Relaxed point defects in ZrSnO4 (Cmmm)

Each is one defect in a periodic cell, named by the atoms that it adds and removes. Nearby atoms may have rearranged, and its site needn't be the most stable one. Unless it was free, the lattice is the bulk crystal's, which may come from another functional.

One interstitial O atom (O49Sn12Zr12, charge -1, atomic moments summing to 0.9 μB), loosely relaxed in r2SCAN:
73
Lattice="6.7987 -6.8655 0 6.7987 6.8655 0 6.7987 0 9.6543" pbc="T T T"
O 6.828 -4.728 0.033
O 3.385 1.316 0.015
O 10.183 1.348 0.019
O 6.717 2.143 0.033
O 4.717 -3.393 1.605
Sn 6.781 -3.384 1.608
O 8.845 -3.392 1.612
Sn 3.382 -0.008 1.632
O 8.124 -0.004 1.554
Sn 10.181 -0.01 1.584
O 12.237 -0.008 1.565
O 4.716 3.475 1.614
Sn 6.781 3.483 1.608
O 8.846 3.475 1.602
O 1.325 -0.005 1.651
O 5.438 -0.001 1.662
O 10.177 -5.517 3.198
Zr 10.179 -3.423 3.218
O 6.799 -2.093 3.242
O 13.562 -2.092 3.242
O 10.179 -1.296 3.235
Zr 6.884 0.027 3.22
Zr 13.493 0.023 3.223
O 10.176 1.316 3.201
O 6.846 2.143 3.185
O 13.533 2.137 3.184
Zr 10.179 3.411 3.22
O 10.184 5.534 3.256
O 5.474 0.211 4.683
O 14.909 0.166 4.699
Sn 10.192 -6.857 4.821
O 8.847 -3.442 4.828
O 11.513 -3.44 4.826
Sn 6.781 3.405 4.828
O 8.848 3.419 4.817
O 11.513 3.385 4.807
Sn 13.579 3.403 4.826
O 8.102 0.008 4.889
O 12.267 0.011 4.886
Sn 10.184 0.05 4.865
O 10.181 -5.561 6.436
Zr 10.181 -3.406 6.436
O 6.825 -2.129 6.433
O 13.537 -2.128 6.438
O 10.18 -1.315 6.436
Zr 6.579 -0.041 6.43
Zr 13.779 -0.041 6.441
O 10.18 1.401 6.435
O 6.743 2.095 6.436
O 13.617 2.095 6.435
Zr 10.182 3.628 6.438
O 11.198 5.584 6.364
O 15.969 -1.278 6.506
Sn 13.581 -3.463 8.045
O 11.514 -3.441 8.044
O 8.092 0.009 7.984
O 12.258 0.007 7.982
Sn 10.175 0.051 8.007
Sn 13.58 3.404 8.043
O 15.646 3.425 8.045
O 15.645 -3.48 8.064
Sn 16.967 0.009 8.05
O 11.514 3.417 8.057
O 14.887 0.212 8.186
O 19.048 0.168 8.173
O 13.562 -2.092 9.628
O 10.182 -1.296 9.637
O 16.975 -1.332 9.614
Zr 6.868 0.023 9.648
Zr 10.181 3.411 9.65
O 13.598 4.773 9.629
Zr 13.476 0.027 9.651
Zr 16.981 3.444 9.653
